Relaxed crystal structures

Cu3SiS4 (Pmn21), relaxed in r2SCAN:
{"group": "Pmn2_1", "cell": {"a": 7.235, "b": 6.311, "c": 6.103}, "sites": [["Si", "2a", 0, 0.8288, 0], ["Cu", "2a", 0, 0.1535, 0.5073], ["Cu", "4b", 0.249, 0.3285, 0.0079], ["S", "2a", 0, 0.8255, 0.3527], ["S", "2a", 0, 0.1491, 0.8783], ["S", "4b", 0.2577, 0.3301, 0.3805]]}
